Relaxed structures: Pmmn Cu3Ge(100) on P42/mnm ZnF2(100)

3 cells of Cu3Ge(100) on 5 of ZnF2(100), with [001] along [010]; the film is strained by +3.6% and +0.0% in the plane and −1.5% along its normal. The learned potential PET-MAD placed the film on the substrate, for up to three pairs of terminations. DFT then relaxed up to 6 Å on each side of the interface, with the rest of the substrate held and the rest of the film rigid, and the same atoms of each slab alone.

The interface (54 Cu, 80 F, 18 Ge and 40 Zn atoms), relaxed in r2SCAN+rVV10:
192
Lattice="0 4.683 0 -15.6601 0 0 0 0 44.8" pbc="T T F"
F -12.531 1.725 7.063
F -9.399 1.725 7.063
F -6.267 1.725 7.063
F -3.135 1.725 7.063
F -0.003 1.725 7.063
Zn -14.096 2.306 8.037
Zn -10.964 2.306 8.037
Zn -7.832 2.306 8.037
Zn -4.7 2.306 8.037
Zn -1.568 2.306 8.037
F -12.529 3.37 8.913
F -9.397 3.37 8.913
F -6.265 3.37 8.913
F -3.133 3.37 8.913
F -0.001 3.37 8.913
F -14.093 0.973 9.527
F -10.961 0.973 9.527
F -7.829 0.973 9.527
F -4.696 0.973 9.527
F -1.565 0.973 9.527
Zn -12.527 0.006 10.412
Zn -9.395 0.006 10.412
Zn -6.263 0.006 10.412
Zn -3.131 0.006 10.412
Zn 0.001 0.006 10.412
F -14.092 3.748 11.315
F -10.96 3.748 11.315
F -7.829 3.748 11.315
F -4.696 3.748 11.315
F -1.564 3.748 11.315
F -12.528 1.41 11.85
F -9.396 1.41 11.85
F -6.264 1.41 11.85
F -3.132 1.41 11.85
F 0 1.41 11.85
Zn -14.094 2.341 12.756
Zn -10.962 2.341 12.756
Zn -7.83 2.341 12.756
Zn -4.698 2.341 12.756
Zn -1.566 2.341 12.756
F -12.528 3.265 13.68
F -9.396 3.265 13.68
F -6.264 3.265 13.68
F -3.132 3.265 13.68
F 0 3.265 13.68
F -14.094 0.924 14.174
F -10.962 0.924 14.174
F -7.83 0.924 14.174
F -4.698 0.924 14.174
F -1.566 0.924 14.174
Zn -12.528 0 15.098
Zn -9.396 0 15.098
Zn -6.264 0 15.098
Zn -3.132 0 15.098
Zn 0 0 15.098
F -14.094 3.76 16.021
F -10.962 3.76 16.021
F -7.83 3.76 16.021
F -4.698 3.76 16.021
F -1.566 3.76 16.021
F -12.528 1.418 16.516
F -9.396 1.418 16.516
F -6.264 1.418 16.516
F -3.132 1.418 16.516
F 0 1.418 16.516
Zn -14.094 2.341 17.439
Zn -10.962 2.341 17.439
Zn -7.83 2.341 17.439
Zn -4.698 2.341 17.439
Zn -1.566 2.341 17.439
F -12.528 3.265 18.363
F -9.396 3.265 18.363
F -6.264 3.265 18.363
F -3.132 3.265 18.363
F 0 3.265 18.363
F -14.094 0.924 18.857
F -10.962 0.924 18.857
F -7.83 0.924 18.857
F -4.698 0.924 18.857
F -1.566 0.924 18.857
Zn -12.528 0 19.781
Zn -9.396 0 19.781
Zn -6.264 0 19.781
Zn -3.132 0 19.781
Zn 0 0 19.781
F -4.711 3.718 20.635
F -1.556 3.719 20.633
F -14.101 3.72 20.651
F -10.959 3.721 20.655
F -7.827 3.72 20.664
F -3.133 1.345 21.26
F -15.652 1.365 21.269
F -12.54 1.36 21.265
F -9.385 1.371 21.264
F -6.281 1.367 21.271
Zn -10.96 2.346 22.118
Zn -14.105 2.365 22.135
Zn -4.72 2.358 22.095
Zn -1.549 2.362 22.094
Zn -7.829 2.363 22.16
F -3.133 3.386 22.8
F -12.538 3.378 22.886
F -9.398 3.371 22.935
F -0.01 3.407 22.941
F -6.257 3.398 22.95
F -10.962 1.03 23.666
F -7.851 1.043 23.726
F -14.088 1.062 23.706
F -4.687 1.06 23.652
F -1.583 1.072 23.656
Zn -3.13 4.663 24.307
Zn -12.536 4.656 24.424
Zn -6.237 0.02 24.522
Zn -0.029 0.028 24.518
Zn -9.414 4.642 24.495
F -11.015 3.532 25.081
F -14.112 3.589 25.14
F -4.589 3.554 25.073
F -1.659 3.558 25.072
F -7.802 3.585 25.173
Ge -5.721 1.033 27.037
Ge -0.382 1.03 27.033
Ge -10.86 1.085 27.074
Cu -4.376 3.366 27.119
Cu -1.733 3.359 27.119
Cu -13.373 1.051 27.195
Cu -8.36 1.053 27.191
Cu -14.722 3.36 27.165
Cu -12.129 3.43 27.21
Cu -7.023 3.366 27.185
Cu -3.062 1.029 27.253
Cu -9.598 3.438 27.253
Cu -1.635 0.192 29.148
Cu -5.666 2.508 29.148
Cu -0.423 2.511 29.136
Ge -3.049 2.726 29.129
Cu -14.777 0.231 29.153
Cu -12.115 0.217 29.233
Cu -9.619 0.233 29.25
Cu -6.979 0.233 29.168
Cu -4.467 0.185 29.157
Cu -10.877 2.516 29.226
Ge -8.279 2.637 29.208
Ge -13.464 2.653 29.186
Cu -3.043 1.024 31.146
Cu -13.502 1.038 31.216
Cu -8.245 1.04 31.233
Ge -5.646 1.004 31.244
Ge -0.44 1.005 31.238
Cu -14.801 3.399 31.208
Cu -12.192 3.397 31.246
Cu -9.568 3.396 31.248
Cu -6.953 3.403 31.215
Cu -4.346 3.38 31.215
Cu -1.747 3.382 31.209
Ge -10.877 1.012 31.286
Cu -14.788 0.227 33.285
Cu -12.16 0.226 33.287
Cu -9.568 0.227 33.285
Cu -6.94 0.226 33.287
Cu -4.348 0.227 33.285
Cu -1.72 0.226 33.287
Ge -13.492 2.62 33.255
Cu -10.887 2.569 33.287
Ge -8.273 2.62 33.255
Cu -5.667 2.569 33.287
Ge -3.052 2.62 33.255
Cu -0.447 2.569 33.287
Ge -10.873 0.999 35.337
Ge -5.653 0.999 35.337
Ge -0.433 0.999 35.337
Cu -13.48 1.104 35.288
Cu -8.26 1.104 35.288
Cu -3.04 1.104 35.288
Cu -14.767 3.375 35.306
Cu -12.218 3.38 35.308
Cu -9.547 3.375 35.306
Cu -6.998 3.38 35.308
Cu -4.327 3.375 35.306
Cu -1.778 3.38 35.308
Cu -14.764 0.223 37.306
Cu -12.197 0.226 37.311
Cu -9.544 0.223 37.306
Cu -6.977 0.226 37.311
Cu -4.324 0.223 37.306
Cu -1.757 0.226 37.311
Cu -10.879 2.578 37.33
Cu -5.659 2.578 37.33
Cu -0.439 2.578 37.33
Ge -13.487 2.596 37.476
Ge -8.267 2.596 37.476
Ge -3.047 2.596 37.476

The strained slab of Pmmn Cu3Ge(100) alone (54 Cu and 18 Ge atoms), relaxed in r2SCAN+rVV10:
72
Lattice="0 4.683 0 -15.6601 0 0 0 0 24" pbc="T T F"
Ge -10.9 1.369 6.754
Ge -5.68 1.372 6.755
Ge -0.459 1.371 6.755
Cu -13.507 1.375 6.902
Cu -8.292 1.378 6.902
Cu -3.069 1.378 6.905
Cu -14.832 3.74 6.908
Cu -12.189 3.736 6.907
Cu -9.612 3.742 6.908
Cu -6.968 3.741 6.908
Cu -4.392 3.743 6.907
Cu -1.748 3.74 6.907
Cu -14.848 0.58 8.925
Cu -12.166 0.573 8.925
Cu -9.628 0.578 8.927
Cu -6.95 0.58 8.925
Cu -4.411 0.579 8.926
Cu -1.727 0.576 8.926
Cu -10.9 2.86 8.945
Cu -5.68 2.863 8.945
Cu -0.462 2.861 8.946
Ge -13.511 2.981 8.891
Ge -8.29 2.983 8.891
Ge -3.071 2.985 8.891
Ge -10.9 1.339 10.993
Ge -5.679 1.341 10.993
Ge -0.459 1.339 10.993
Cu -13.507 1.386 10.957
Cu -8.288 1.387 10.958
Cu -3.068 1.387 10.956
Cu -14.812 3.744 10.965
Cu -12.217 3.743 10.965
Cu -9.592 3.743 10.965
Cu -6.997 3.746 10.964
Cu -4.372 3.744 10.966
Cu -1.777 3.745 10.965
Cu -14.814 0.57 13.024
Cu -12.186 0.568 13.026
Cu -9.594 0.57 13.024
Cu -6.966 0.568 13.026
Cu -4.374 0.57 13.024
Cu -1.746 0.568 13.026
Cu -10.913 2.911 13.026
Cu -5.693 2.911 13.026
Cu -0.473 2.911 13.026
Ge -13.518 2.963 12.994
Ge -8.298 2.963 12.994
Ge -3.078 2.963 12.994
Cu -13.506 1.446 15.027
Cu -8.286 1.446 15.027
Cu -3.066 1.446 15.027
Cu -14.792 3.718 15.045
Cu -12.244 3.722 15.047
Cu -9.572 3.718 15.045
Cu -7.024 3.722 15.047
Cu -4.352 3.718 15.045
Cu -1.804 3.722 15.047
Ge -10.899 1.341 15.076
Ge -5.678 1.341 15.076
Ge -0.459 1.341 15.076
Cu -14.79 0.566 17.046
Cu -9.57 0.566 17.046
Cu -4.35 0.566 17.046
Cu -12.222 0.568 17.05
Cu -7.003 0.568 17.05
Cu -1.782 0.568 17.05
Cu -10.904 2.921 17.069
Cu -5.684 2.921 17.069
Cu -0.464 2.921 17.069
Ge -13.513 2.939 17.215
Ge -8.293 2.939 17.215
Ge -3.073 2.939 17.215
